Relaxed surfaces of BiTeO4 (Cc)

Miller indices refer to the conventional cell with roughly a = 12.8 Å, b = 5.6 Å, c = 10.3 Å, beta = 114.8°. A slab's termination, or an adsorbate's site, needn't be the most stable one. Unless it was free, the lattice is the bulk crystal's, which may come from another functional.

A (20-1) slab (8 Bi, 32 O and 8 Te atoms), relaxed in RPBE with the first 35 atoms held:
48
Lattice="5.8375 0 0 2.9188 9.7638 0 0 0 26.5932" pbc="T T F"
O 5.158 1.975 5.829
O 7.427 6.601 5.805
Te 5.349 3.899 6.04
O 4.989 9.096 6.247
O 3.517 3.916 6.575
O 4.751 6.312 6.567
Te 6.176 7.693 6.653
O 7.506 9.163 7.013
Bi 3.506 1.238 7.053
O 6.304 3.798 7.725
Bi 2.91 5.73 7.834
O 6.608 7.145 8.425
O 4.378 2.178 9.239
O 3.547 7.448 9.361
Te 3.464 9.422 9.352
O 4.48 4.964 9.633
O 1.268 2.025 9.794
Te 5.762 3.454 9.754
O 5.263 9.393 9.981
O 7.079 4.822 10.213
Bi 5.542 6.858 10.27
O 8.287 9.426 11.048
Bi 3.142 1.536 11.192
O 5.137 3.089 11.594
O 4.378 7.793 12.499
O 2.291 3.299 12.621
Te 2.373 5.273 12.612
O 1.358 0.815 12.893
Te 2.994 9.069 13.014
O 7.488 7.64 13.054
O 6.412 5.244 13.241
O 4.597 0.673 13.473
Bi 6.133 2.709 13.529
O 3.388 5.277 14.308
Bi 5.614 7.151 14.451
O 3.577 8.725 14.866
O 1.463 3.552 15.696
O 7.392 6.388 16.032
O 6.4 8.91 15.989
Te 3.442 1.196 16.051
O 4.21 3.473 16.258
Te 2.908 4.907 16.291
O 4.151 6.319 16.665
Bi 2.575 8.218 16.75
O 5.16 1.022 16.868
O 2.277 1.324 17.591
Bi 6.561 2.915 17.644
O 2.242 4.539 18.052

A (20-1) slab with H added as an adsorbate (8 Bi, 1 H, 32 O and 8 Te atoms, net moment 1 μB), relaxed in RPBE with the first 33 atoms held:
49
Lattice="5.8375 0 0 2.9188 9.7638 0 0 0 26.5932" pbc="T T F"
O 2.259 4.531 6.039
Bi 6.577 2.908 6.448
O 2.298 1.319 6.501
O 5.183 1.022 7.244
Bi 2.597 8.213 7.348
O 4.169 6.312 7.431
O 4.222 3.47 7.841
Te 2.919 4.903 7.802
Te 3.457 1.192 8.046
O 7.407 6.385 8.052
O 6.422 8.906 8.107
O 1.473 3.548 8.396
O 3.619 8.704 9.239
Bi 5.614 7.151 9.642
O 3.388 5.277 9.785
O 4.597 0.673 10.621
Bi 6.133 2.709 10.564
O 6.412 5.244 10.852
O 7.488 7.64 11.039
Te 2.994 9.069 11.079
O 1.358 0.815 11.201
O 2.291 3.299 11.472
Te 2.373 5.273 11.482
O 4.378 7.793 11.594
O 5.137 3.089 12.499
Bi 3.142 1.536 12.901
O 8.287 9.426 13.045
Bi 5.542 6.858 13.824
O 7.079 4.822 13.88
O 5.263 9.393 14.112
O 1.268 2.025 14.299
Te 5.762 3.454 14.339
O 4.48 4.964 14.46
Te 3.459 9.417 14.725
O 3.571 7.448 14.761
O 4.398 2.151 14.985
O 6.579 7.294 15.735
Bi 2.72 5.649 16.18
O 6.34 3.885 16.338
Bi 3.563 1.431 17.043
O 4.547 9.087 17.093
O 3.488 3.846 17.484
O 4.683 6.111 17.471
Te 6.123 7.619 17.578
H 3.73 8.969 17.625
O 7.326 9.209 17.562
Te 5.337 4.052 18.015
O 7.498 6.358 18.096
O 5.26 2.061 18.162

A (20-1) slab with H added as an adsorbate (8 Bi, 1 H, 32 O and 8 Te atoms), relaxed in RPBE with the first 35 atoms held:
49
Lattice="5.8375 0 0 2.9188 9.7638 0 0 0 26.5932" pbc="T T F"
O 5.158 1.975 5.829
O 7.427 6.601 5.805
Te 5.349 3.899 6.04
O 4.989 9.096 6.247
O 3.517 3.916 6.575
O 4.751 6.312 6.567
Te 6.176 7.693 6.653
O 7.506 9.163 7.013
Bi 3.506 1.238 7.053
O 6.304 3.798 7.725
Bi 2.91 5.73 7.834
O 6.608 7.145 8.425
O 4.378 2.178 9.239
O 3.547 7.448 9.361
Te 3.464 9.422 9.352
O 4.48 4.964 9.633
O 1.268 2.025 9.794
Te 5.762 3.454 9.754
O 5.263 9.393 9.981
O 7.079 4.822 10.213
Bi 5.542 6.858 10.27
O 8.287 9.426 11.048
Bi 3.142 1.536 11.192
O 5.137 3.089 11.594
O 4.378 7.793 12.499
O 2.291 3.299 12.621
Te 2.373 5.273 12.612
O 1.358 0.815 12.893
Te 2.994 9.069 13.014
O 7.488 7.64 13.054
O 6.412 5.244 13.241
O 4.597 0.673 13.473
Bi 6.133 2.709 13.529
O 3.388 5.277 14.308
Bi 5.614 7.151 14.451
O 3.566 8.734 14.889
O 1.31 3.434 15.833
O 6.377 8.909 16.023
Te 3.321 1.136 16.138
O 7.318 6.424 16.13
Te 2.884 4.935 16.323
O 4.197 3.414 16.58
O 4.142 6.348 16.723
Bi 2.592 8.204 16.78
O 5.029 0.958 17.066
O 2.113 1.19 17.616
Bi 6.228 2.759 17.63
O 2.189 4.755 18.319
H 2.931 4.373 18.821

A (20-1) slab with H added as an adsorbate (8 Bi, 1 H, 32 O and 8 Te atoms, net moment 0.8 μB), relaxed in RPBE with the first 35 atoms held:
49
Lattice="5.8375 0 0 2.9188 9.7638 0 0 0 26.5932" pbc="T T F"
O 5.158 1.975 5.829
O 7.427 6.601 5.805
Te 5.349 3.899 6.04
O 4.989 9.096 6.247
O 3.517 3.916 6.575
O 4.751 6.312 6.567
Te 6.176 7.693 6.653
O 7.506 9.163 7.013
Bi 3.506 1.238 7.053
O 6.304 3.798 7.725
Bi 2.91 5.73 7.834
O 6.608 7.145 8.425
O 4.378 2.178 9.239
O 3.547 7.448 9.361
Te 3.464 9.422 9.352
O 4.48 4.964 9.633
O 1.268 2.025 9.794
Te 5.762 3.454 9.754
O 5.263 9.393 9.981
O 7.079 4.822 10.213
Bi 5.542 6.858 10.27
O 8.287 9.426 11.048
Bi 3.142 1.536 11.192
O 5.137 3.089 11.594
O 4.378 7.793 12.499
O 2.291 3.299 12.621
Te 2.373 5.273 12.612
O 1.358 0.815 12.893
Te 2.994 9.069 13.014
O 7.488 7.64 13.054
O 6.412 5.244 13.241
O 4.597 0.673 13.473
Bi 6.133 2.709 13.529
O 3.388 5.277 14.308
Bi 5.614 7.151 14.451
O 3.56 8.736 14.887
O 1.267 3.378 15.824
O 6.365 8.914 16.015
O 7.297 6.435 16.112
Te 3.302 1.143 16.154
Te 2.865 4.933 16.333
O 4.149 3.402 16.655
O 4.116 6.34 16.743
Bi 2.575 8.207 16.774
O 5.02 0.956 17.064
O 2.103 1.169 17.637
Bi 6.217 2.747 17.642
O 2.15 4.758 18.321
H 2.9 4.393 18.826

A (20-1) slab (8 Bi, 32 O and 8 Te atoms), relaxed in RPBE with the first 33 atoms held:
48
Lattice="5.8375 0 0 2.9188 9.7638 0 0 0 26.5932" pbc="T T F"
O 2.259 4.531 6.039
Bi 6.577 2.908 6.448
O 2.298 1.319 6.501
O 5.183 1.022 7.244
Bi 2.597 8.213 7.348
O 4.169 6.312 7.431
O 4.222 3.47 7.841
Te 2.919 4.903 7.802
Te 3.457 1.192 8.046
O 7.407 6.385 8.052
O 6.422 8.906 8.107
O 1.473 3.548 8.396
O 3.619 8.704 9.239
Bi 5.614 7.151 9.642
O 3.388 5.277 9.785
O 4.597 0.673 10.621
Bi 6.133 2.709 10.564
O 6.412 5.244 10.852
O 7.488 7.64 11.039
Te 2.994 9.069 11.079
O 1.358 0.815 11.201
O 2.291 3.299 11.472
Te 2.373 5.273 11.482
O 4.378 7.793 11.594
O 5.137 3.089 12.499
Bi 3.142 1.536 12.901
O 8.287 9.426 13.045
Bi 5.542 6.858 13.824
O 7.079 4.822 13.88
O 5.263 9.393 14.112
O 1.268 2.025 14.299
Te 5.762 3.454 14.339
O 4.48 4.964 14.46
Te 3.456 9.505 14.71
O 3.659 7.529 14.909
O 4.401 2.151 14.968
O 6.634 7.108 15.666
O 6.334 3.808 16.369
Bi 2.965 5.8 16.355
O 7.507 9.207 16.964
Bi 3.518 1.282 17.089
Te 6.222 7.73 17.426
O 3.574 3.95 17.597
O 4.822 6.342 17.588
O 5.086 9.117 17.985
Te 5.417 3.892 18.074
O 5.213 1.971 18.279
O 7.525 6.687 18.27
